Relaxed surfaces of BiAl2Sb4In3 (R3m)

Miller indices refer to the conventional cell with roughly a = 4.5 Å, c = 55.8 Å. A slab's termination, or an adsorbate's site, needn't be the most stable one. Unless it was free, the lattice is the bulk crystal's, which may come from another functional.

A (11-20) slab (10 Al, 5 Bi, 15 In and 20 Sb atoms), relaxed in r2SCAN+rVV10:
50
Lattice="7.8414 0 0 2.6138 18.5532 0 0 0 23.5145" pbc="T T F"
Sb 7.564 7.278 6.837
Sb 8.076 14.999 6.848
Sb 5.077 11.214 6.875
Bi 2.759 18.476 6.992
Sb 2.623 3.523 7.236
In 7.453 9.956 7.642
In 5.712 13.81 7.702
In 2.09 6.199 7.811
Al 8.217 17.447 7.819
Al 8.154 2.447 7.956
In 6.562 6.493 9.385
In 3.998 10.359 9.352
Sb 9.161 11.254 9.438
In 9.098 14.1 9.351
Al 3.857 17.729 9.423
Bi 3.865 0.072 9.539
Al 3.835 2.839 9.52
Sb 3.923 7.517 9.459
Sb 3.919 15.058 9.46
Sb 6.434 3.647 9.583
Bi 0.01 0.043 11.757
Al 7.812 2.817 11.757
Sb 2.57 3.652 11.757
In 2.62 6.523 11.757
Sb 7.798 7.467 11.757
In 7.857 10.298 11.757
Sb 5.205 11.255 11.757
In 5.234 14.094 11.757
Sb 7.895 15.034 11.757
Al 7.837 17.703 11.757
Sb 6.434 3.647 13.931
Bi 3.865 0.072 13.976
Al 3.835 2.839 13.995
In 6.562 6.493 14.13
Sb 3.923 7.517 14.056
Sb 9.161 11.254 14.076
Sb 3.919 15.058 14.054
Al 3.857 17.729 14.092
In 3.998 10.359 14.163
In 9.098 14.1 14.164
Al 8.154 2.447 15.558
In 2.09 6.199 15.703
Al 8.217 17.447 15.695
In 5.712 13.81 15.813
In 7.453 9.956 15.872
Sb 2.623 3.523 16.279
Bi 2.759 18.476 16.523
Sb 5.077 11.214 16.64
Sb 7.564 7.278 16.678
Sb 8.076 14.999 16.667

A (11-23) slab (10 Al, 5 Bi, 15 In and 20 Sb atoms), relaxed in r2SCAN+rVV10 with the first 20 atoms held:
50
Lattice="7.8414 0 0 -1.3069 18.6908 0 0 0 25.5749" pbc="T T F"
Al 3.921 1.906 10.702
Sb 6.535 2.697 10.799
In 6.535 5.517 11.143
Sb 3.921 6.508 11.264
In 3.921 9.298 11.604
Sb 1.307 10.28 11.724
In 1.307 13.082 12.066
Sb 3.921 14.073 12.187
Al 3.921 16.71 12.508
Bi 6.535 17.594 12.616
Al 0 1.631 12.949
Sb 2.614 2.423 13.046
In 2.614 5.242 13.39
Sb 0 6.233 13.511
In 0 9.024 13.851
Sb 5.228 10.006 13.971
In 5.228 12.808 14.313
Sb 0 13.799 14.434
Al 0 16.436 14.755
Bi 2.614 17.319 14.863
Sb 4.267 14.594 7.357
Sb 2.631 10.461 7.559
Bi -1.103 17.982 7.867
In 2.043 13.168 8.218
Sb 2.727 2.879 8.52
Al 4.359 16.881 8.608
Sb -0.31 6.631 8.679
Al 0.436 1.693 9.074
In 0.571 9.251 9.198
Sb 5.029 10.435 9.224
In 2.083 5.438 9.419
In 5.184 13.245 9.731
Sb 0.007 14.242 9.866
Al -0.049 16.922 10.199
Bi 2.567 17.849 10.41
Al 3.838 1.38 15.202
Sb 6.446 2.155 15.198
In 6.56 4.944 15.719
Sb 3.912 5.956 15.777
In 1.762 12.427 16.094
In 4.124 8.749 16.269
Sb 1.35 9.651 16.394
Al 4.36 15.892 16.381
Al 0.331 0.779 16.674
Sb 4.234 13.32 16.975
In 2.01 4.578 17.291
Bi -1.091 16.835 17.288
In 6.83 8.242 17.444
Sb 2.592 1.847 17.532
Sb -0.362 5.59 18.332

A (01-12) slab (6 Al, 3 Bi, 9 In and 12 Sb atoms), relaxed in r2SCAN+rVV10 with the first 12 atoms held:
30
Lattice="4.5272 0 0 0 18.7364 0 0 0 25.8408" pbc="T T F"
Bi 0 17.642 10.846
Sb 2.264 10.164 11.112
Al 0 1.627 11.23
In 2.264 12.959 11.506
Sb 0 6.218 11.876
In 0 9.002 12.268
Sb 2.264 2.235 12.635
Sb 0 13.766 12.94
In 2.264 5.047 13.031
Al 0 16.396 13.31
Bi 2.264 17.095 14.728
Sb 0 9.617 14.995
Sb 0 10.535 7.011
Sb 2.264 6.606 7.653
In 0 13.019 8.154
In 2.264 9.38 8.336
Al 2.264 1.051 8.515
Sb 0 2.63 8.742
In 0 5.684 9.023
Sb 2.264 14.504 8.969
Al 2.264 17.244 9.338
Al 2.264 1.011 14.997
In 2.264 8.156 15.58
In 0 13.006 15.702
Sb 2.264 5.378 15.96
Sb 0 1.127 16.504
In 0 3.914 16.714
Sb 2.264 13.408 17.342
Al 2.264 16.137 17.277
Bi 0 17.48 18.398

A (10-14) slab (12 Al, 6 Bi, 18 In and 24 Sb atoms), relaxed in r2SCAN+rVV10 with the first 22 atoms held:
60
Lattice="9.0545 0 0 0 19.2756 0 0 0 25.7813" pbc="T T F"
In 2.264 10.876 11.004
In 6.791 10.876 11.004
Sb 2.264 8.171 11.766
Sb 6.791 8.171 11.766
In 2.264 15.255 12.486
In 6.791 15.255 12.486
Al 0 19.127 12.752
Al 4.527 19.127 12.752
Al 2.264 3.709 13.023
Al 6.791 3.709 13.023
In 0 7.564 13.295
In 4.527 7.564 13.295
Sb 2.264 12.538 13.251
Sb 6.791 12.538 13.251
Sb 0 16.571 13.473
Sb 4.527 16.571 13.473
Bi 2.264 1.063 13.769
Bi 6.791 1.063 13.769
Sb 0 4.831 14.065
Sb 4.527 4.831 14.065
In 0 11.94 14.778
In 4.527 11.94 14.778
In 1.408 9.29 7.164
In 4.55 13.636 7.636
Sb 0.012 6.398 7.822
Sb 4.495 8.326 7.903
Al 0.034 4.213 9.262
In 6.622 6.875 9.307
Sb 4.52 10.897 9.262
Sb 0.001 11.203 9.295
In 2.497 6.778 9.382
In 0.049 13.986 9.401
Sb 2.544 15.211 9.592
Sb 6.586 15.178 9.576
Al 7.059 17.741 9.71
Al 2.04 17.771 9.711
Bi 0.012 0.282 9.921
Al 4.591 2.423 9.948
Bi 4.555 18.997 9.906
Sb 2.482 3.99 10.312
Sb 6.629 4.063 10.309
Sb 4.533 9.212 15.618
Sb 9.05 9.212 15.619
In 8.864 16.249 16.295
In 4.693 16.264 16.279
Al 2.051 0.518 16.589
Al 6.975 0.635 16.573
In 2.265 7.878 16.581
In 6.79 7.859 16.595
Al 0.018 4.43 16.738
Al 4.499 4.606 16.744
Bi 4.485 1.834 16.809
Sb 4.927 13.506 17.128
Sb 8.623 13.487 17.13
In 2.247 14.199 17.292
Sb 2.257 17.276 17.544
Sb 6.777 17.541 17.694
Bi 0.015 1.895 17.817
Sb 2.232 5.51 17.922
Sb 6.81 5.462 17.897
